Relaxed structures: Pm-3m YZn(100) on Pm-3m LaMg(100)

5 cells of YZn(100) on 4 of LaMg(100), with [02-1] along [010]; the film is strained by −0.2% and −0.2% in the plane and +0.2% along its normal. The learned potential PET-MAD placed the film on the substrate, for up to three pairs of terminations. DFT then relaxed up to 6 Å on each side of the interface, with the rest of the substrate held and the rest of the film rigid, and the same atoms of each slab alone.

The interface (12 La, 12 Mg, 20 Y and 20 Zn atoms), relaxed in r2SCAN+rVV10:
64
Lattice="7.9269 0 0 0 7.9269 0 0 0 38.4" pbc="T T F"
La 3.96 3.962 7.65
La 7.923 3.962 7.65
La 3.96 7.925 7.65
La 7.923 7.925 7.65
Mg 1.98 1.981 9.495
Mg 5.944 1.981 9.495
Mg 1.98 5.944 9.495
Mg 5.944 5.944 9.495
La 3.959 0.001 11.463
La 7.922 0.001 11.463
La 3.959 3.964 11.463
La 7.922 3.964 11.463
Mg 2.174 2.2 13.502
Mg 5.726 2.167 13.489
Mg 2.195 5.744 13.514
Mg 5.743 5.737 13.503
La 7.921 0.007 14.692
La 3.953 0 15.282
La 7.92 3.957 15.271
La 3.981 3.939 16.229
Mg 6.128 1.375 17.142
Mg 1.39 1.798 17.133
Mg 6.514 6.137 17.11
Mg 1.783 6.498 17.105
Zn 3.523 1.185 18.422
Zn 6.698 3.546 18.365
Zn 4.344 6.572 18.407
Zn 1.306 4.364 18.46
Zn 0.008 7.887 18.591
Y 3.977 3.88 20.006
Y 5.577 0.697 20.323
Y 0.751 2.287 20.322
Y 7.135 5.54 20.326
Y 2.323 7.083 20.327
Zn 3.207 1.613 21.98
Zn 6.24 3.155 21.995
Zn 1.674 4.635 21.976
Zn 4.686 6.179 21.99
Zn 7.919 7.868 22.122
Y 5.537 0.727 23.755
Y 0.781 2.312 23.755
Y 3.952 3.898 23.755
Y 7.122 5.483 23.755
Y 2.366 7.068 23.755
Zn 3.159 1.52 25.535
Zn 6.33 3.105 25.535
Zn 1.574 4.69 25.535
Zn 4.744 6.276 25.535
Zn 7.915 7.861 25.535
Y 5.537 0.725 27.296
Y 0.781 2.311 27.296
Y 3.952 3.896 27.296
Y 7.123 5.482 27.296
Y 2.367 7.067 27.296
Zn 3.159 1.518 29.139
Zn 6.33 3.103 29.139
Zn 1.574 4.688 29.139
Zn 4.745 6.274 29.139
Zn 7.915 7.859 29.139
Y 5.537 0.72 30.777
Y 0.781 2.305 30.777
Y 3.951 3.89 30.777
Y 7.122 5.476 30.777
Y 2.366 7.061 30.777

The strained slab of Pm-3m YZn(100) alone (20 Y and 20 Zn atoms), relaxed in r2SCAN+rVV10:
40
Lattice="7.9269 0 0 0 7.9269 0 0 0 25.6" pbc="T T F"
Zn 3.14 1.503 6.657
Zn 6.343 3.102 6.655
Zn 1.569 4.683 6.659
Zn 4.732 6.272 6.655
Zn 0 7.867 6.658
Y 5.533 0.723 8.334
Y 0.779 2.309 8.343
Y 3.953 3.889 8.334
Y 7.117 5.483 8.335
Y 2.363 7.059 8.342
Zn 3.158 1.517 10.133
Zn 6.327 3.102 10.132
Zn 1.572 4.686 10.135
Zn 4.743 6.272 10.132
Zn 7.911 7.859 10.134
Y 5.534 0.724 11.88
Y 0.778 2.31 11.88
Y 3.949 3.895 11.88
Y 7.12 5.48 11.88
Y 2.364 7.066 11.88
Zn 3.156 1.517 13.661
Zn 6.327 3.102 13.661
Zn 1.571 4.688 13.661
Zn 4.742 6.273 13.661
Zn 7.912 7.859 13.661
Y 5.535 0.723 15.422
Y 0.778 2.308 15.422
Y 3.949 3.894 15.422
Y 7.12 5.479 15.422
Y 2.364 7.064 15.422
Zn 3.156 1.515 17.265
Zn 6.327 3.1 17.265
Zn 1.571 4.686 17.265
Zn 4.742 6.271 17.265
Zn 7.913 7.857 17.265
Y 5.534 0.717 18.903
Y 0.778 2.302 18.903
Y 3.949 3.888 18.903
Y 7.119 5.473 18.903
Y 2.363 7.059 18.903

The interface (12 La, 12 Mg, 20 Y and 20 Zn atoms), relaxed in r2SCAN+rVV10:
64
Lattice="7.9269 0 0 0 7.9269 0 0 0 38.4" pbc="T T F"
Mg 1.984 1.974 7.088
Mg 5.947 1.974 7.088
Mg 1.984 5.938 7.088
Mg 5.947 5.938 7.088
La 0 3.959 9.062
La 3.964 3.959 9.062
La 0 7.923 9.062
La 3.964 7.923 9.062
Mg 1.984 1.979 11.046
Mg 5.948 1.979 11.046
Mg 1.984 5.942 11.046
Mg 5.948 5.942 11.046
La 7.89 0.018 12.981
La 4.011 3.943 12.996
La 0.018 4.003 12.988
La 3.943 7.884 12.991
Mg 5.956 1.966 14.794
Mg 1.973 5.944 14.791
Mg 1.969 1.989 14.953
Mg 5.951 5.955 15.026
La 4.267 0.487 17.16
La 7.584 3.471 17.174
La 3.47 4.296 17.166
La 0.492 7.61 17.166
Zn 1.979 2.002 18.954
Zn 6.634 0.85 19.205
Zn 0.814 5.25 19.227
Zn 3.143 6.663 19.242
Zn 5.22 3.177 19.257
Y 5.94 5.962 20.357
Y 4.243 1.115 20.928
Y 7.629 2.87 20.93
Y 2.845 4.267 20.935
Y 1.09 7.656 20.922
Zn 6.664 0.384 22.576
Zn 5.212 3.611 22.561
Zn 0.352 5.236 22.567
Zn 3.579 6.686 22.566
Zn 1.966 1.993 22.688
Y 4.346 1.204 24.371
Y 7.517 2.789 24.371
Y 2.76 4.375 24.371
Y 5.931 5.96 24.371
Y 1.175 7.545 24.371
Zn 6.724 0.411 26.152
Zn 1.968 1.997 26.152
Zn 5.139 3.582 26.152
Zn 0.382 5.167 26.152
Zn 3.553 6.753 26.152
Y 4.346 1.202 27.913
Y 7.517 2.788 27.913
Y 2.761 4.373 27.913
Y 5.932 5.959 27.913
Y 1.175 7.544 27.913
Zn 6.724 0.409 29.756
Zn 1.968 1.995 29.756
Zn 5.139 3.58 29.756
Zn 0.383 5.165 29.756
Zn 3.554 6.751 29.756
Y 4.346 1.197 31.394
Y 7.516 2.782 31.394
Y 2.76 4.367 31.394
Y 5.931 5.953 31.394
Y 1.175 7.538 31.394

The interface (12 La, 12 Mg, 20 Y and 20 Zn atoms), relaxed in r2SCAN+rVV10:
64
Lattice="7.9269 0 0 0 7.9269 0 0 0 38.4" pbc="T T F"
La 3.96 3.962 7.298
La 7.923 3.962 7.298
La 3.96 7.925 7.298
La 7.923 7.925 7.298
Mg 1.98 1.981 9.143
Mg 5.944 1.981 9.143
Mg 1.98 5.944 9.143
Mg 5.944 5.944 9.143
La 3.959 0.001 11.111
La 7.922 0.001 11.111
La 3.959 3.964 11.111
La 7.922 3.964 11.111
Mg 1.62 5.786 13.123
Mg 6.293 6.109 13.125
Mg 6.089 1.827 13.249
Mg 1.826 2.123 13.246
La 4.122 4.217 14.62
La 3.786 7.661 14.633
La 7.677 4.023 15.502
La 0.234 7.858 15.523
Mg 5.422 1.753 16.477
Mg 2.515 2.203 16.488
Mg 2.351 5.374 17.01
Mg 5.537 6.484 17.014
Y 4.696 4.103 18.928
Y 3.159 7.748 18.931
Y 7.898 5.926 19.204
Y 6.427 1.042 19.285
Y 1.406 2.868 19.269
Zn 2.523 5.288 20.682
Zn 5.333 6.543 20.685
Zn 3.918 1.967 20.836
Zn 0.882 0.343 20.876
Zn 6.963 3.581 20.878
Y 6.306 1.123 22.617
Y 1.536 2.799 22.616
Y 4.693 4.331 22.641
Y 7.887 5.924 22.602
Y 3.154 7.514 22.634
Zn 0.752 0.374 24.352
Zn 3.922 1.96 24.352
Zn 7.093 3.545 24.352
Zn 2.337 5.131 24.352
Zn 5.508 6.716 24.352
Y 6.3 1.167 26.133
Y 1.544 2.753 26.133
Y 4.715 4.338 26.133
Y 7.886 5.923 26.133
Y 3.13 7.509 26.133
Zn 0.755 0.376 27.9
Zn 3.926 1.961 27.9
Zn 7.096 3.546 27.9
Zn 2.34 5.132 27.9
Zn 5.511 6.717 27.9
Y 6.3 1.162 29.695
Y 1.543 2.747 29.695
Y 4.714 4.333 29.695
Y 7.885 5.918 29.695
Y 3.129 7.503 29.695
Zn 0.753 0.371 31.305
Zn 3.924 1.956 31.305
Zn 7.095 3.541 31.305
Zn 2.339 5.127 31.305
Zn 5.509 6.712 31.305

The strained slab of Pm-3m YZn(100) alone (20 Y and 20 Zn atoms), relaxed in r2SCAN+rVV10:
40
Lattice="7.9269 0 0 0 7.9269 0 0 0 25.6" pbc="T T F"
Y 6.285 1.161 6.799
Y 1.528 2.747 6.798
Y 4.699 4.331 6.797
Y 7.87 5.918 6.797
Y 3.115 7.503 6.795
Zn 0.738 0.367 8.383
Zn 3.906 1.953 8.384
Zn 7.077 3.541 8.384
Zn 2.321 5.126 8.384
Zn 5.492 6.709 8.383
Y 6.286 1.161 10.207
Y 1.528 2.747 10.207
Y 4.699 4.332 10.207
Y 7.87 5.918 10.207
Y 3.115 7.503 10.208
Zn 0.736 0.369 11.949
Zn 3.906 1.954 11.949
Zn 7.077 3.54 11.949
Zn 2.321 5.125 11.949
Zn 5.492 6.71 11.949
Y 6.285 1.162 13.73
Y 1.528 2.747 13.73
Y 4.699 4.332 13.73
Y 7.87 5.918 13.73
Y 3.114 7.503 13.73
Zn 0.739 0.37 15.497
Zn 3.91 1.956 15.497
Zn 7.08 3.541 15.497
Zn 2.324 5.126 15.497
Zn 5.495 6.712 15.497
Y 6.284 1.156 17.292
Y 1.527 2.742 17.292
Y 4.698 4.327 17.292
Y 7.869 5.912 17.292
Y 3.113 7.498 17.292
Zn 0.737 0.365 18.902
Zn 3.908 1.95 18.902
Zn 7.079 3.536 18.902
Zn 2.323 5.121 18.902
Zn 5.494 6.707 18.902
